Relaxed structures: Fm-3m TiC(100) on R3c Ag3AsS3(11-20)

6 cells of TiC(100) on 1 of Ag3AsS3(11-20), with [01-3] along [1-10-1]; the film is strained by +1.1% and −3.7% in the plane and +0.8% along its normal. The learned potential PET-MAD placed the film on the substrate, for up to three pairs of terminations. DFT then relaxed up to 6 Å on each side of the interface, with the rest of the substrate held and the rest of the film rigid, and the same atoms of each slab alone.

The interface (30 Ag, 10 As, 36 C, 30 S and 36 Ti atoms), relaxed in r2SCAN+rVV10:
142
Lattice="6.8511 0 0 -3.0532 7.9772 0 0 0 51.84" pbc="T T F"
S 1.017 4.064 6.569
S 5.815 0.233 7.048
Ag -1.056 2.794 7.143
Ag -0.698 5.55 7.337
Ag 0.678 7.84 8.288
As 2.194 4.741 8.389
S 3.59 2.913 8.488
As 0.295 0.805 8.754
S -1.448 6.929 9.111
Ag -1.381 3.795 9.879
S 1.023 4.209 10.323
S 5.685 0.377 10.469
Ag 3.119 1.812 10.65
Ag 0.36 6.391 11.249
Ag 3.535 6.383 11.652
Ag -0.125 1.601 12.265
S 4.467 4.244 12.32
S 2.37 0.349 12.446
Ag 2.184 3.764 13.04
S 2.108 6.998 13.978
As 3.847 0.886 14.105
As -1.105 4.875 14.105
S 0.209 3.009 14.231
Ag -2.768 7.753 15.169
S 4.269 4.338 15.763
S 2.568 0.255 15.89
Ag 1.774 5.59 15.945
Ag 1.636 2.394 16.557
Ag 5.061 2.394 17.009
Ag -1.651 5.59 17.622
S 5.993 0.255 17.677
S 0.843 4.338 17.803
Ag 0.657 7.753 18.397
S 3.634 3.009 19.335
As 0.422 0.886 19.462
As 2.321 4.875 19.462
S -1.318 6.998 19.588
Ag -1.242 3.764 20.526
S 5.795 0.349 21.12
S 1.041 4.244 21.247
Ag 3.301 1.601 21.302
Ag 0.109 6.383 21.914
Ag 3.535 6.383 22.367
Ag -0.125 1.601 22.979
S 4.467 4.244 23.034
S 2.37 0.349 23.161
Ag 2.184 3.764 23.754
S 2.108 6.998 24.692
As 3.847 0.886 24.819
As -1.105 4.875 24.819
S 0.209 3.009 24.945
Ag -2.768 7.753 25.884
S 4.269 4.338 26.477
S 2.568 0.255 26.604
Ag 1.774 5.59 26.659
Ag 1.66 2.392 27.271
Ag 4.802 2.45 27.962
Ag -1.576 5.53 28.337
S 5.952 0.311 28.411
S 0.866 4.34 28.488
Ag 0.608 7.761 29.12
As 2.277 4.9 30.196
As 0.297 0.907 30.268
S 3.576 3.026 30.263
S -1.415 7.006 30.274
S 0.717 4.25 31.706
S 5.672 0.572 31.917
Ag 5.172 3.308 32.132
Ag 2.249 1.968 32.173
Ag -0.064 6.638 32.237
C 1.664 2.188 34.33
C -1.152 3.541 34.324
Ti 0.922 4.226 34.322
Ti -0.389 1.515 34.367
C 2.925 4.89 34.385
C 0.134 6.234 34.391
Ti 2.419 0.222 34.537
C 4.43 0.89 34.466
Ti 3.685 2.876 34.519
Ti -1.923 5.554 34.492
Ti 2.182 6.885 34.463
C -2.645 7.509 34.453
C 0.891 4.204 36.543
C 2.417 0.223 36.597
Ti 4.459 0.886 36.608
C -0.366 1.557 36.555
Ti 1.636 2.225 36.598
C 3.682 2.885 36.575
Ti -1.115 3.542 36.576
Ti 2.911 4.874 36.594
C -1.89 5.53 36.568
Ti 0.141 6.193 36.596
C 2.158 6.866 36.568
Ti -2.665 7.54 36.608
C 1.656 2.217 38.741
C -1.135 3.543 38.739
C 2.922 4.874 38.744
C 0.131 6.201 38.743
Ti 2.42 0.221 38.757
C 4.451 0.888 38.751
Ti -0.375 1.553 38.757
Ti 3.687 2.882 38.757
Ti 0.894 4.209 38.756
Ti -1.897 5.536 38.752
Ti 2.162 6.866 38.76
C -2.662 7.531 38.752
C 2.421 0.219 40.931
Ti 4.45 0.886 40.921
C -0.372 1.549 40.931
Ti 1.658 2.215 40.921
C 3.687 2.878 40.931
Ti -1.135 3.545 40.921
C 0.894 4.208 40.931
Ti 2.924 4.874 40.921
C -1.899 5.537 40.931
Ti 0.131 6.204 40.921
C 2.16 6.867 40.931
Ti -2.662 7.534 40.921
Ti 2.421 0.221 43.077
C 4.449 0.885 43.097
Ti -0.372 1.551 43.077
C 1.656 2.214 43.097
Ti 3.687 2.881 43.077
C -1.137 3.544 43.097
Ti 0.894 4.21 43.077
C 2.922 4.873 43.097
Ti -1.899 5.539 43.077
C 0.13 6.203 43.097
Ti 2.16 6.869 43.077
C -2.663 7.532 43.097
Ti 4.45 0.886 45.18
Ti 1.657 2.215 45.18
Ti -1.135 3.545 45.18
Ti 2.923 4.874 45.18
Ti 0.131 6.204 45.18
Ti -2.662 7.533 45.18
C 2.421 0.221 45.286
C -0.372 1.551 45.286
C 3.687 2.88 45.286
C 0.894 4.21 45.286
C -1.899 5.539 45.286
C 2.16 6.869 45.286

The strained slab of Fm-3m TiC(100) alone (36 C and 36 Ti atoms), relaxed in r2SCAN+rVV10:
72
Lattice="6.8511 0 0 -3.0532 7.9772 0 0 0 24" pbc="T T F"
C 4.451 0.885 6.54
C 1.659 2.215 6.54
C -1.134 3.545 6.54
C 2.925 4.874 6.54
C 0.132 6.204 6.54
C -2.66 7.533 6.54
Ti 2.423 0.221 6.643
Ti -0.37 1.55 6.643
Ti 3.688 2.88 6.643
Ti 0.896 4.21 6.643
Ti -1.897 5.539 6.643
Ti 2.162 6.869 6.643
C 2.422 0.221 8.732
C -0.37 1.55 8.732
C 3.688 2.88 8.732
C 0.896 4.209 8.732
C -1.897 5.539 8.732
C 2.162 6.868 8.731
Ti 4.452 0.886 8.763
Ti 1.659 2.215 8.763
Ti -1.133 3.545 8.763
Ti 2.925 4.874 8.763
Ti 0.132 6.204 8.763
Ti -2.66 7.533 8.763
Ti 2.422 0.22 10.921
C 4.452 0.885 10.904
Ti -0.37 1.55 10.921
C 1.659 2.214 10.904
Ti 3.688 2.879 10.921
C -1.133 3.544 10.904
Ti 0.896 4.209 10.921
C 2.925 4.873 10.904
Ti -1.897 5.538 10.921
C 0.133 6.203 10.904
Ti 2.162 6.868 10.921
C -2.66 7.532 10.904
C 2.422 0.219 13.092
Ti 4.452 0.885 13.083
C -0.37 1.548 13.092
Ti 1.659 2.215 13.083
C 3.688 2.878 13.092
Ti -1.133 3.545 13.083
C 0.896 4.207 13.092
Ti 2.925 4.874 13.083
C -1.897 5.537 13.092
Ti 0.133 6.204 13.083
C 2.162 6.866 13.092
Ti -2.66 7.533 13.083
Ti 2.423 0.221 15.238
Ti -0.37 1.55 15.238
Ti 3.689 2.88 15.238
Ti 0.896 4.21 15.238
Ti -1.897 5.539 15.238
Ti 2.162 6.869 15.238
C 4.451 0.884 15.258
C 1.658 2.214 15.258
C -1.135 3.543 15.258
C 2.924 4.873 15.258
C 0.131 6.202 15.258
C -2.661 7.532 15.258
Ti 4.452 0.885 17.341
Ti 1.659 2.215 17.341
Ti -1.133 3.544 17.341
Ti 2.925 4.874 17.341
Ti 0.133 6.203 17.341
Ti -2.66 7.533 17.341
C 2.422 0.221 17.447
C -0.37 1.55 17.447
C 3.688 2.88 17.447
C 0.896 4.209 17.447
C -1.897 5.539 17.447
C 2.162 6.868 17.447
